Relaxed surfaces of TiSi8N12 (Pm)

Miller indices refer to the conventional cell with roughly a = 23.2 Å, b = 2.9 Å, c = 7.7 Å, beta = 120.0°. A slab's termination, or an adsorbate's site, needn't be the most stable one. Unless it was free, the lattice is the bulk crystal's, which may come from another functional.

A (10-1) slab (48 N, 32 Si and 4 Ti atoms), relaxed in r2SCAN with the first 29 atoms held:
84
Lattice="2.9312 0 0 0 20.4458 0 0 0 28.9704" pbc="T T F"
N 0 18.842 12.217
N 1.466 5.444 12.427
N 0 11.975 12.699
Si 1.466 8.696 12.913
Ti 0 17.088 12.997
N 0 7.764 13.059
Si 1.466 2.527 13.183
Si 0 6.03 13.181
N 1.466 0.823 13.405
Si 1.466 11.63 13.583
Ti 0 20.142 13.567
N 0 3.132 13.908
N 1.466 16.592 14.011
N 1.466 9.971 14.088
N 0 5.674 14.882
N 1.466 12.587 15.036
N 0 19.069 15.178
Si 0 4.023 15.393
Si 1.466 15.83 15.548
N 0 14.893 15.699
Si 1.466 9.596 15.781
Si 0 13.162 15.792
N 1.466 7.867 15.922
Si 0 6.939 16.061
Si 1.466 18.788 16.08
N 1.466 3.646 16.268
N 0 10.176 16.527
N 1.466 17.15 16.656
N 1.466 19.977 17.361
N 1.466 7.384 7.151
Si 0 6.396 7.273
N 0 4.829 7.379
N 1.466 10.611 7.636
N 0 17.524 7.611
Si 1.466 8.871 8.103
N 0 13.177 8.082
Si 0 11.412 8.214
Si 1.466 17.44 8.34
Si 0 3.713 8.64
Si 1.466 13.987 8.651
N 1.466 2.733 8.823
N 0 8.741 9.013
N 1.466 15.585 9.066
N 1.466 18.538 9.824
N 0 11.27 9.951
N 0 4.719 10.127
Si 1.466 1.579 10.207
N 0 0.585 10.26
Si 0 9.658 10.501
Si 0 19.227 10.463
N 1.466 13.51 10.641
Si 1.466 15.402 10.752
Si 1.466 4.442 11.002
Si 0 12.57 11.056
N 1.466 9.359 11.334
N 1.466 2.767 11.501
N 0 15.812 11.516
N 0 12.817 17.452
N 0 6.118 17.59
N 0 1.927 17.83
Si 1.466 2.849 17.796
Si 0 0.21 17.993
Si 0 11.149 17.955
Si 1.466 5.708 18.425
Si 1.466 16.741 18.434
N 1.466 14.961 18.701
N 1.466 10.86 18.809
Si 0 13.964 18.771
N 1.466 4.081 19.009
N 0 17.378 19.172
N 0 0.022 19.67
N 1.466 6.678 19.895
N 0 12.805 20.15
Si 1.466 11.796 20.328
Ti 0 18.803 20.634
Si 1.466 3.946 20.778
Si 0 6.53 20.799
Ti 0 0.979 21.22
N 1.466 2.261 21.21
N 0 4.828 21.3
N 1.466 10.637 21.537
Si 1.466 9.055 21.602
N 1.466 19.521 21.606
N 0 8.083 21.715

A (001) slab (48 N, 32 Si and 4 Ti atoms), relaxed in r2SCAN with the first 36 atoms held:
84
Lattice="2.9312 0 0 0 23.0668 0 0 0 27.0448" pbc="T T F"
Si 1.466 8.858 11.303
Si 1.466 16.471 11.431
Si 1.466 0.986 11.455
Si 1.466 5.839 11.632
Si 1.466 13.479 11.756
Si 1.466 21.082 11.917
N 0 4.976 12.062
N 0 12.646 12.199
N 1.466 2.527 12.277
N 1.466 7.444 12.318
N 1.466 10.247 12.359
N 0 20.247 12.365
N 1.466 15.069 12.451
N 1.466 17.85 12.492
N 1.466 22.692 12.533
Si 0 3.354 12.75
Si 0 11.047 12.88
Si 0 18.641 13.019
Si 1.466 7.737 14.026
Si 1.466 15.266 14.173
Si 1.466 22.827 14.255
N 0 3.517 14.462
N 0 8.545 14.514
N 0 11.265 14.604
N 0 0.533 14.718
N 0 16.059 14.689
N 0 18.827 14.74
N 1.466 6.199 14.792
N 1.466 13.678 14.871
N 1.466 21.243 14.969
Ti 0 5.186 15.313
Si 0 12.846 15.305
Si 0 20.419 15.425
Si 0 9.873 15.626
Ti 0 2.114 15.772
Si 0 17.431 15.756
N 0 5.184 7.858
N 0 8.007 7.933
N 0 12.771 7.973
N 0 15.631 8.075
N 0 20.358 8.067
N 1.466 0.199 8.34
Si 1.466 4.532 8.411
Si 1.466 12.102 8.459
N 1.466 10.428 8.596
Ti 0 1.598 8.679
N 1.466 2.907 8.696
Si 0 9.425 8.745
Si 1.466 19.788 8.747
Si 0 6.659 8.829
N 1.466 18.067 8.798
Si 0 17.077 8.896
Si 0 14.271 8.97
Ti 0 22.052 9.029
N 1.466 6.073 9.821
N 1.466 13.664 9.932
N 1.466 21.061 10.151
N 0 8.94 10.438
N 0 0.884 10.541
N 0 16.512 10.57
N 1.466 9.766 16.54
N 1.466 17.353 16.691
N 1.466 2.042 16.912
N 0 12.691 17.053
N 0 20.329 17.169
N 0 5.049 17.303
Si 1.466 12.369 18.008
Si 1.466 20.04 18.119
Si 1.466 4.731 18.266
Si 1.466 9.653 18.295
Si 1.466 17.333 18.453
N 0 8.678 18.627
Si 1.466 1.991 18.666
N 0 16.367 18.829
Si 0 7.054 18.876
Si 0 14.73 18.884
N 1.466 11.103 19.017
N 1.466 13.931 18.991
Si 0 22.441 19.044
N 0 1.016 19.051
N 1.466 21.635 19.08
N 1.466 6.307 19.188
N 1.466 18.795 19.15
N 1.466 3.478 19.291
